Relaxed crystal structures

YNbCo (P4/mmm), relaxed in r2SCAN:
{"group": "P4/mmm", "cell": {"a": 3.19, "c": 11.323}, "sites": [["Y", "1a", 0, 0, 0], ["Y", "1d", 0.5, 0.5, 0.5], ["Nb", "2g", 0, 0, 0.2865], ["Co", "2h", 0.5, 0.5, 0.1728]]}

YNbCo (P4/nmm), relaxed in r2SCAN:
{"group": "P4/nmm", "origin": 2, "cell": {"a": 4.39, "c": 6.189}, "sites": [["Nb", "2a", 0.75, 0.25, 0], ["Co", "2c", 0.25, 0.25, 0.1774], ["Y", "2c", 0.25, 0.25, 0.6241]]}

YNbCo (I4/mmm), relaxed in r2SCAN:
{"group": "I4/mmm", "cell": {"a": 4.29, "c": 13.034}, "sites": [["Nb", "4c", 0, 0.5, 0], ["Co", "4e", 0, 0, 0.0989], ["Y", "4e", 0, 0, 0.3136]]}

YNbCo (Pnma), relaxed in r2SCAN:
{"group": "Pnma", "cell": {"a": 7.001, "b": 4.297, "c": 7.623}, "sites": [["Y", "4c", 0.0183, 0.25, 0.6762], ["Nb", "4c", 0.1413, 0.25, 0.0774], ["Co", "4c", 0.803, 0.25, 0.0873]]}

YNbCo (Pbcm), relaxed in r2SCAN:
{"group": "Pbcm", "cell": {"a": 6.028, "b": 6.939, "c": 5.631}, "sites": [["Y", "4d", 0.4029, 0.9054, 0.25], ["Nb", "4d", 0.0845, 0.5385, 0.25], ["Co", "4c", 0.1575, 0.25, 0]]}

YNbCo (P4/nmm), relaxed in r2SCAN:
{"group": "P4/nmm", "origin": 2, "cell": {"a": 3.347, "c": 131.694}, "sites": [["Nb", "2c", 0.25, 0.25, 0.0062], ["Nb", "2c", 0.75, 0.75, 0.0185], ["Nb", "2c", 0.25, 0.25, 0.0309], ["Nb", "2c", 0.75, 0.75, 0.0432], ["Nb", "2c", 0.25, 0.25, 0.0556], ["Nb", "2c", 0.75, 0.75, 0.0679], ["Nb", "2c", 0.25, 0.25, 0.0802], ["Nb", "2c", 0.75, 0.75, 0.0926], ["Nb", "2c", 0.25, 0.25, 0.1049], ["Nb", "2c", 0.75, 0.75, 0.1172], ["Nb", "2c", 0.25, 0.25, 0.1297], ["Nb", "2c", 0.75, 0.75, 0.1417], ["Nb", "2c", 0.25, 0.25, 0.1544], ["Co", "2c", 0.75, 0.75, 0.1643], ["Co", "2c", 0.75, 0.75, 0.1917], ["Co", "2c", 0.75, 0.75, 0.2177], ["Co", "2c", 0.75, 0.75, 0.2435], ["Co", "2c", 0.75, 0.75, 0.2693], ["Co", "2c", 0.75, 0.75, 0.2951], ["Co", "2c", 0.75, 0.75, 0.321], ["Co", "2c", 0.75, 0.75, 0.3468], ["Co", "2c", 0.75, 0.75, 0.3726], ["Co", "2c", 0.75, 0.75, 0.3984], ["Co", "2c", 0.75, 0.75, 0.4242], ["Co", "2c", 0.75, 0.75, 0.4501], ["Co", "2c", 0.75, 0.75, 0.4764], ["Y", "2c", 0.25, 0.25, 0.179], ["Y", "2c", 0.25, 0.25, 0.2048], ["Y", "2c", 0.25, 0.25, 0.2306], ["Y", "2c", 0.25, 0.25, 0.2564], ["Y", "2c", 0.25, 0.25, 0.2822], ["Y", "2c", 0.25, 0.25, 0.308], ["Y", "2c", 0.25, 0.25, 0.3339], ["Y", "2c", 0.25, 0.25, 0.3597], ["Y", "2c", 0.25, 0.25, 0.3855], ["Y", "2c", 0.25, 0.25, 0.4113], ["Y", "2c", 0.25, 0.25, 0.4371], ["Y", "2c", 0.25, 0.25, 0.4629], ["Y", "2c", 0.25, 0.25, 0.4884]]}

YNbCo (P-62m), relaxed in r2SCAN:
{"group": "P-62m", "cell": {"a": 6.469, "c": 4.72}, "sites": [["Y", "3g", 0.5892, 0, 0.5], ["Nb", "3f", 0.2571, 0, 0], ["Co", "2c", "1/3", "2/3", 0], ["Co", "1b", 0, 0, 0.5]]}

YNbCo (R-3m), relaxed in r2SCAN:
{"group": "R-3m", "cell": {"a": 4.087, "c": 27.538}, "sites": [["Y", "6c", 0, 0, 0.1142], ["Co", "6c", 0, 0, 0.2779], ["Nb", "6c", 0, 0, 0.3669]]}

YNbCo (P4/nmm), relaxed in r2SCAN:
{"group": "P4/nmm", "origin": 2, "cell": {"a": 3.198, "c": 11.557}, "sites": [["Nb", "2c", 0.25, 0.25, 0.0789], ["Co", "2c", 0.75, 0.75, 0.1952], ["Y", "2c", 0.25, 0.25, 0.3628]]}
